Relaxed point defects in Bi2GeTeO8 (P-1)

Each is one defect in a periodic cell, named by the atoms that it adds and removes. Nearby atoms may have rearranged, and its site needn't be the most stable one. Unless it was free, the lattice is the bulk crystal's, which may come from another functional.

One interstitial Cl atom (Bi12ClGe6O48Te6, charge -1), loosely relaxed in r2SCAN:
73
Lattice="1.4337 -8.3105 5.1959 -6.9424 -5.0237 -5.2171 2.5533 -1.0233 -10.425" pbc="T T T"
Te -2.753 -7.969 -13.009
O -3.113 -6.4 -11.979
O -2.931 -9.019 -11.397
O -0.899 -4.595 -11.311
O -3.53 -11.585 -10.956
Ge -2.415 -5.513 -10.396
O -1.065 -6.744 -10.21
O 0.63 -2.375 -10.182
O -3.843 -6.406 -9.429
Bi -2.768 -13.139 -9.265
Cl -2.171 -10.597 -9.233
Bi -0.62 -8.531 -9.098
Bi 0.913 -4.306 -9.149
O -4.089 -9.06 -8.756
O -1.79 -4.689 -8.726
O 2.307 -2.909 -8.128
O 0.589 -7.264 -7.954
O -1.263 -12.377 -7.783
Te -4.045 -7.433 -7.807
Te -2.187 -3.036 -7.805
Te 2.481 -7.269 -7.673
O -3.967 -11.942 -7.595
O -2.148 -7.459 -7.571
O -0.297 -2.964 -7.597
O 1.833 -5.459 -7.07
O 0.081 -10.27 -6.868
O -4.367 -5.78 -6.828
Bi -2.476 -10.708 -6.459
Bi 1.1 -1.68 -6.544
Bi -0.763 -6.158 -6.422
O 2.152 -8.589 -6.271
O -4.175 -8.456 -6.15
O -2.301 -4.06 -6.15
O -0.542 -8.118 -5.467
O 1.262 -3.553 -5.502
O -2.281 -12.535 -5.393
Ge 2.535 -4.878 -5.359
Ge -5.559 -9.432 -5.226
Ge 0.766 -9.408 -5.226
Ge -3.719 -4.98 -5.195
O -4.244 -10.723 -5.025
O -2.459 -6.305 -4.97
O -0.575 -1.792 -5.001
O -0.647 -10.317 -4.261
O 1.171 -5.885 -4.345
O -5.143 -5.851 -4.197
Bi -4.115 -12.671 -4.055
Bi -2.244 -8.198 -3.981
Bi -0.299 -3.651 -3.923
O -4.924 -8.58 -3.555
O 1.422 -8.544 -3.598
O -2.984 -4.189 -3.547
O -2.641 -11.419 -2.873
O -0.811 -6.933 -2.9
O 0.984 -2.286 -2.826
Te 1.084 -6.885 -2.657
Te -3.426 -2.57 -2.569
O -5.102 -11.465 -2.488
O -3.405 -6.936 -2.344
O -1.539 -2.439 -2.34
O 0.729 -5.245 -1.69
O -1.136 -9.71 -1.648
Bi -3.776 -10.135 -1.359
Bi -1.974 -5.623 -1.34
Bi -0.191 -1.193 -1.184
O 0.957 -7.92 -1.011
O -1.686 -7.533 -0.295
O -3.552 -11.953 -0.204
O 0.058 -3.136 -0.231
Ge -0.426 -8.816 0.039
O -1.841 -9.793 1.002
O 0.032 -5.317 1.004
O 0.19 -7.94 1.646

One interstitial Cl atom (Bi12ClGe6O48Te6, charge +1), loosely relaxed in r2SCAN:
73
Lattice="1.4337 -8.3105 5.1959 -6.9424 -5.0237 -5.2171 2.5533 -1.0233 -10.425" pbc="T T T"
Te -2.771 -8.039 -13.008
Te -0.997 -3.618 -13.042
O -3.162 -6.387 -12.091
O -2.882 -9.021 -11.358
O -1.169 -4.619 -11.389
Ge -4.312 -9.889 -10.407
Ge -2.525 -5.579 -10.441
O -3.045 -11.225 -10.227
O -1.201 -6.853 -10.227
O 0.71 -2.249 -10.232
O -3.916 -6.465 -9.451
Bi 0.794 -4.18 -9.326
Bi -2.963 -13.064 -9.188
Bi -0.927 -8.698 -9.149
O -3.651 -9.149 -8.755
O -1.87 -4.748 -8.79
O -1.447 -11.908 -8.091
O 0.468 -7.36 -8.088
O 2.282 -3.028 -8.123
Te -2.22 -3.088 -7.906
Te -4.004 -7.508 -7.827
Te 2.345 -7.191 -7.751
O -4.012 -11.862 -7.597
O -2.121 -7.441 -7.583
O -0.32 -3.035 -7.648
O 0.09 -10.241 -6.914
O 1.954 -5.582 -6.853
O -4.346 -5.846 -6.845
Bi 1.094 -1.761 -6.557
Bi -0.725 -6.17 -6.462
Bi -2.526 -10.667 -6.44
O -4.148 -8.503 -6.154
O 2.151 -8.249 -6.159
O -2.344 -4.026 -6.205
O -2.407 -12.59 -5.461
O -0.544 -8.099 -5.476
O 1.352 -3.547 -5.381
Ge 0.791 -9.351 -5.283
Ge -5.57 -9.475 -5.201
Ge -3.695 -4.948 -5.204
O -0.675 -1.877 -5.155
O -4.292 -10.766 -5.007
O -2.43 -6.266 -5.008
O -0.636 -10.377 -4.348
O 1.181 -5.797 -4.261
O -5.111 -6.004 -4.248
Bi -4.084 -12.643 -3.987
Bi -2.276 -8.169 -4.005
Bi -0.342 -3.702 -3.926
O 1.403 -8.499 -3.611
O -4.924 -8.648 -3.536
O -3.159 -4.234 -3.548
O -2.687 -11.42 -2.882
O -0.86 -6.898 -2.889
O 1.033 -2.459 -2.763
Te 1.029 -6.865 -2.639
O -3.425 -6.943 -2.379
O -5.261 -11.325 -2.349
O -1.668 -2.722 -2.174
O -1.183 -9.701 -1.847
O 0.699 -5.245 -1.65
Bi -2.039 -5.695 -1.265
Bi -3.815 -10.161 -1.223
O 0.878 -7.956 -1.05
Bi 0.384 -1.172 -0.811
Ge -0.565 -8.954 -0.291
O -1.824 -7.634 -0.283
O -3.664 -12.083 -0.239
O 0.106 -3.155 -0.217
O -1.957 -9.898 0.855
O -0.079 -5.256 0.99
O 0.184 -7.702 1.459
Cl 0.104 -9.169 2.377

One interstitial Cl atom (Bi12ClGe6O48Te6, charge +3), loosely relaxed in r2SCAN:
73
Lattice="1.4337 -8.3105 5.1959 -6.9424 -5.0237 -5.2171 2.5533 -1.0233 -10.425" pbc="T T T"
Te -2.842 -7.928 -13.035
O -3.164 -6.26 -12.134
O -2.926 -8.967 -11.399
O -1.034 -4.574 -11.425
Ge -2.463 -5.459 -10.526
O -1.215 -6.818 -10.296
O -3.018 -11.16 -10.226
O 0.723 -2.336 -10.184
O -3.938 -6.346 -9.645
Bi -2.832 -13.102 -9.194
Bi -0.998 -8.681 -9.246
Bi 0.856 -4.243 -9.208
O -3.658 -9.036 -8.783
O -1.83 -4.788 -8.792
O -1.362 -11.851 -8.1
O 2.228 -2.976 -8.052
O 0.413 -7.495 -8.022
Te -3.993 -7.301 -8.046
Te 2.322 -7.438 -7.791
Te -2.157 -3.221 -7.779
O -3.92 -11.844 -7.558
O -2.133 -7.346 -7.647
O -0.287 -3.167 -7.507
O 0.175 -10.218 -6.86
O -4.428 -5.763 -6.942
O 1.913 -5.776 -6.872
Bi -2.428 -10.607 -6.525
Bi 1.035 -1.716 -6.504
Bi -0.529 -6.326 -6.411
O -4.091 -8.405 -6.271
O 2.224 -8.4 -6.126
O -2.339 -4.122 -6.108
O -2.285 -12.421 -5.447
O -0.541 -8.202 -5.368
O 1.332 -3.592 -5.425
Ge 0.864 -9.405 -5.247
Ge 2.607 -4.874 -5.207
Ge -3.872 -4.787 -5.245
O -2.687 -6.363 -5.144
O -4.26 -10.598 -4.994
Cl -3.673 -7.584 -4.926
O -0.583 -1.795 -4.947
O -5.31 -5.772 -4.266
O -0.507 -10.415 -4.207
O 1.26 -5.847 -4.245
Bi -4.057 -12.521 -4.046
Bi -0.362 -3.708 -3.968
O -3.15 -4.172 -3.601
O -5.147 -8.66 -3.511
O 1.363 -8.542 -3.483
Bi -1.661 -8.656 -3.407
O -2.601 -11.349 -2.852
O -0.74 -6.806 -2.892
O 1.061 -2.469 -2.861
Te 1.145 -6.835 -2.568
O -3.49 -6.919 -2.516
O -5.288 -11.321 -2.428
O -1.563 -2.522 -2.361
O 0.79 -5.167 -1.661
O -0.913 -9.79 -1.645
Bi -3.991 -10.009 -1.316
Bi -2.107 -5.681 -1.338
Bi -0.12 -1.261 -1.263
O 0.943 -7.831 -0.903
O -3.735 -11.901 -0.297
O -1.828 -7.629 -0.335
O 0.076 -3.149 -0.217
Ge -0.46 -8.824 0.067
Ge 1.15 -4.596 0.094
O -1.886 -9.785 0.934
O -0.214 -5.462 0.942
O 0.119 -8.052 1.715
Te -2.012 -10.809 2.559

One interstitial Cl atom (Bi12ClGe6O48Te6, charge +5), loosely relaxed in r2SCAN:
73
Lattice="1.4337 -8.3105 5.1959 -6.9424 -5.0237 -5.2171 2.5533 -1.0233 -10.425" pbc="T T T"
Te -2.779 -8.127 -12.81
O -3.14 -6.443 -11.965
O -1.074 -4.677 -11.603
O -2.976 -9.131 -11.239
Ge -2.466 -5.509 -10.428
O 0.625 -2.351 -10.267
O -3.111 -11.318 -10.216
O -1.136 -6.773 -10.165
O -3.869 -6.417 -9.399
Bi -1.056 -8.669 -9.175
Bi 0.964 -4.203 -9.196
Bi -2.882 -13.122 -9.116
O -1.672 -4.604 -8.918
O -3.691 -9.207 -8.745
O -1.385 -11.819 -8.126
O 0.435 -7.473 -8.064
O 2.363 -2.893 -8.122
Te -2.015 -3 -7.957
Te -4.03 -7.554 -7.853
Te 0.468 -11.656 -7.757
O -3.967 -11.887 -7.567
O -0.178 -2.931 -7.648
O -2.154 -7.439 -7.519
O 0.122 -10.054 -6.863
O 1.926 -5.785 -6.885
O -4.534 -5.99 -6.799
Bi -2.568 -10.575 -6.485
Bi -0.508 -6.266 -6.501
Ge -3.954 -4.404 -6.43
O -2.194 -4.096 -6.35
Bi 1.172 -1.75 -6.414
O -4.158 -8.506 -6.182
O 2.232 -8.389 -6.169
O -2.333 -12.518 -5.471
O 1.305 -3.683 -5.45
O -0.512 -8.039 -5.324
Ge -5.557 -9.385 -5.245
Ge 0.857 -9.283 -5.23
Ge 2.532 -5.006 -5.127
O -4.224 -10.644 -4.952
O -0.632 -1.895 -5.04
O -2.564 -6.153 -4.669
O -0.651 -10.263 -4.339
Bi -4.202 -12.62 -4.211
O 1.147 -5.902 -4.233
O -3.205 -3.972 -4.06
O -4.778 -5.758 -3.96
Bi -0.326 -3.753 -3.96
Bi -2.036 -8.444 -3.688
Cl -3.31 -5.407 -3.642
O -5.055 -8.638 -3.489
O 1.462 -8.548 -3.531
O 1.013 -2.502 -2.884
O -2.571 -11.677 -2.761
O -0.82 -6.941 -2.749
Te 1.083 -6.904 -2.562
O -5.274 -11.357 -2.484
O -1.637 -2.532 -2.413
O -3.456 -7.175 -2.133
O -1.083 -9.693 -1.808
O 0.732 -5.248 -1.643
Bi -0.245 -1.231 -1.358
Bi -4.098 -10.009 -1.287
O 0.966 -7.916 -0.897
Bi -1.758 -5.726 -0.95
O -3.813 -11.972 -0.352
O -1.771 -7.66 -0.161
O 0.088 -3.085 -0.248
Ge -0.47 -8.91 0.051
O -1.913 -9.823 0.945
O -0.104 -5.42 0.879
O 0.149 -8.097 1.699
Te -0.212 -6.409 2.571

One interstitial Cl atom (Bi12ClGe6O48Te6, atomic moments summing to 0.9 μB), loosely relaxed in r2SCAN:
73
Lattice="1.4337 -8.3105 5.1959 -6.9424 -5.0237 -5.2171 2.5533 -1.0233 -10.425" pbc="T T T"
Te -2.776 -8.044 -13.009
Te -0.996 -3.63 -13.021
O -3.158 -6.389 -12.092
O -2.876 -9.018 -11.356
O -1.176 -4.618 -11.34
Ge -4.304 -9.89 -10.41
Ge -2.528 -5.589 -10.425
O -3.036 -11.228 -10.233
O -1.197 -6.848 -10.227
O 0.693 -2.254 -10.239
O -3.91 -6.476 -9.444
Bi 0.792 -4.176 -9.329
Bi -2.976 -13.063 -9.185
Bi -0.869 -8.708 -9.174
O -3.644 -9.159 -8.753
O -1.876 -4.757 -8.768
O -1.502 -11.923 -8.067
O 0.468 -7.348 -8.079
O 2.275 -3.03 -8.111
Te -2.224 -3.084 -7.912
Te -3.989 -7.521 -7.821
Te 2.352 -7.217 -7.752
O -0.32 -3.035 -7.654
O -4.028 -11.866 -7.59
O -2.108 -7.459 -7.578
O -0.001 -10.111 -6.855
O 1.968 -5.6 -6.852
O -4.346 -5.848 -6.848
Bi 1.085 -1.758 -6.552
Bi -0.731 -6.161 -6.468
Bi -2.499 -10.674 -6.437
O 2.154 -8.266 -6.159
O -2.352 -4.003 -6.202
O -4.143 -8.507 -6.144
O -2.412 -12.6 -5.446
O -0.527 -8.029 -5.41
O 1.368 -3.542 -5.39
Ge 0.77 -9.338 -5.292
Ge -5.56 -9.487 -5.187
Ge -3.695 -4.956 -5.198
O -0.684 -1.864 -5.173
O -4.293 -10.778 -4.993
O -2.447 -6.289 -5.045
O -0.648 -10.4 -4.364
O -5.128 -6.011 -4.252
O 1.195 -5.794 -4.261
Bi -4.104 -12.648 -3.981
Bi -2.267 -8.161 -3.996
Bi -0.363 -3.696 -3.934
O 1.386 -8.502 -3.601
O -3.119 -4.298 -3.555
O -4.914 -8.658 -3.52
O -2.692 -11.434 -2.875
O -0.866 -6.853 -2.9
O 1.053 -2.47 -2.769
Te 1.022 -6.852 -2.638
O -3.432 -6.931 -2.387
O -5.261 -11.365 -2.344
O -1.507 -2.809 -2.112
O -1.149 -9.657 -1.93
O 0.701 -5.232 -1.642
Bi -2.057 -5.638 -1.299
Bi -3.784 -10.163 -1.208
O 0.867 -7.937 -1.046
Bi 0.381 -1.189 -0.831
Ge -0.599 -8.929 -0.324
O -1.804 -7.538 -0.325
O -3.661 -12.084 -0.22
O 0.144 -3.144 -0.153
O -1.997 -9.808 0.616
O -0.065 -5.28 0.994
O 0.115 -7.761 1.483
Cl 0.064 -9.27 2.39

One interstitial Cl atom (Bi12ClGe6O48Te6, charge +2, atomic moments summing to 0.9 μB), loosely relaxed in r2SCAN:
73
Lattice="1.4337 -8.3105 5.1959 -6.9424 -5.0237 -5.2171 2.5533 -1.0233 -10.425" pbc="T T T"
Te -2.777 -7.961 -13.064
O -3.116 -6.294 -12.129
O -2.937 -9.025 -11.442
O -1.052 -4.532 -11.387
Ge -2.468 -5.471 -10.5
O -3.055 -11.224 -10.238
O -1.187 -6.787 -10.245
O 0.71 -2.33 -10.189
O -3.925 -6.392 -9.611
Bi -0.996 -8.683 -9.245
Bi 0.874 -4.24 -9.201
Bi -2.806 -13.11 -9.147
O -3.658 -9.063 -8.891
O -1.853 -4.762 -8.765
O -1.378 -11.808 -8.081
O 2.271 -2.978 -8.076
O 0.422 -7.492 -8.041
Te -4.047 -7.401 -8.024
Te 0.522 -11.787 -7.825
Te 2.332 -7.423 -7.821
Te -2.168 -3.177 -7.782
O -3.936 -11.807 -7.578
O -2.17 -7.434 -7.612
O -0.292 -3.1 -7.538
O -4.384 -5.818 -6.929
O 1.899 -5.778 -6.874
O 0.165 -10.169 -6.845
Bi -2.498 -10.584 -6.469
Bi 1.088 -1.744 -6.487
O -4.336 -8.658 -6.433
Bi -0.565 -6.311 -6.424
O 2.227 -8.406 -6.159
O -2.348 -4.065 -6.106
O -2.318 -12.46 -5.455
O 1.287 -3.635 -5.447
O -0.517 -8.15 -5.327
Ge 0.862 -9.373 -5.224
Cl -3.428 -7.532 -5.229
Ge 2.589 -4.907 -5.239
Ge -3.823 -4.811 -5.182
O -4.277 -10.667 -4.989
O -0.616 -1.82 -4.996
O -2.5 -6.174 -4.858
O 1.212 -5.859 -4.253
O -5.233 -5.824 -4.265
O -0.542 -10.372 -4.204
Bi -4.057 -12.565 -4.013
Bi -0.427 -3.704 -3.977
O -5.069 -8.64 -3.563
O -3.164 -4.107 -3.552
O 1.435 -8.539 -3.507
Bi -1.805 -8.623 -3.431
O 1.001 -2.414 -2.944
O -2.618 -11.345 -2.85
O -0.761 -6.884 -2.84
Te 1.126 -6.852 -2.579
O -5.278 -11.325 -2.413
O -3.449 -6.954 -2.386
O -1.573 -2.462 -2.361
O -0.983 -9.736 -1.668
O 0.686 -5.228 -1.646
Bi -3.988 -10.043 -1.274
Bi -2.074 -5.663 -1.307
Bi -0.119 -1.234 -1.251
O 0.971 -7.876 -0.927
O -3.712 -11.946 -0.275
O -1.792 -7.584 -0.29
O 0.041 -3.134 -0.237
Ge -0.458 -8.821 0.042
Ge 1.23 -4.509 0.032
O -0.154 -5.397 0.947
O -1.891 -9.754 0.952
O 0.152 -8.036 1.679

One interstitial Cl atom (Bi12ClGe6O48Te6, charge +4, atomic moments summing to 0.9 μB), loosely relaxed in r2SCAN:
73
Lattice="1.4337 -8.3105 5.1959 -6.9424 -5.0237 -5.2171 2.5533 -1.0233 -10.425" pbc="T T T"
Te -2.812 -7.757 -13.047
Te -0.995 -3.711 -12.785
O -3.137 -6.192 -12.042
O -3.027 -8.88 -11.422
O -1.042 -4.629 -11.167
O -3.012 -11.096 -10.275
Ge -2.513 -5.53 -10.303
O -1.257 -6.878 -10.187
O 0.644 -2.363 -10.208
O -3.942 -6.409 -9.41
Bi -3.042 -12.978 -9.238
Bi -1.111 -8.692 -9.108
Bi 0.952 -4.24 -9.121
O -3.712 -9.077 -8.777
O -1.835 -4.727 -8.666
O 0.376 -7.435 -8.078
O 2.265 -2.796 -8.11
O -1.404 -11.943 -8.023
Te 2.26 -7.43 -7.87
Te -4.076 -7.457 -7.772
Te -2.121 -3.024 -7.844
O -3.956 -11.8 -7.633
O -0.26 -2.974 -7.578
O -2.168 -7.45 -7.544
O 2.044 -5.725 -6.95
O 0.133 -10.257 -6.906
O -4.351 -5.777 -6.808
Bi -0.687 -6.199 -6.459
Bi -2.545 -10.614 -6.411
Bi 1.111 -1.711 -6.413
O 2.155 -8.416 -6.19
O -4.2 -8.482 -6.146
O -2.257 -4.078 -6.082
O -0.507 -8.12 -5.435
O 1.247 -3.62 -5.442
O -2.318 -12.473 -5.347
Ge 0.808 -9.391 -5.251
Ge 2.528 -4.862 -5.161
Ge -3.666 -5.201 -5.142
O -0.648 -1.779 -4.981
O -4.266 -10.651 -4.908
O -2.342 -6.359 -4.928
O -0.606 -10.316 -4.282
O -5.193 -5.858 -4.309
O 1.168 -5.871 -4.307
Bi -3.98 -12.587 -3.893
Bi -2.105 -8.252 -3.921
Bi -0.453 -3.679 -3.937
O -5.176 -8.503 -3.552
O 1.498 -8.491 -3.569
O -3.125 -4.246 -3.442
O -0.808 -6.955 -2.791
O 0.983 -2.419 -2.832
O -2.602 -11.321 -2.723
Te 1.075 -6.836 -2.64
O -3.491 -6.943 -2.363
O -5.345 -11.453 -2.34
O -1.661 -2.479 -2.349
Bi -4.473 -9.605 -1.789
O -0.947 -9.607 -1.719
O 0.727 -5.191 -1.731
Bi -0.23 -1.224 -1.25
Bi -2.036 -5.762 -1.166
O 1.065 -7.783 -0.948
Cl -2.424 -10.72 -0.389
O -1.832 -7.685 -0.217
O 0.021 -3.132 -0.242
O -3.389 -11.899 -0.078
Ge -0.294 -8.649 -0.094
Ge 1.312 -4.438 -0.089
O -1.949 -9.98 0.925
O -0.097 -5.421 0.887
O 0.053 -8.083 1.664
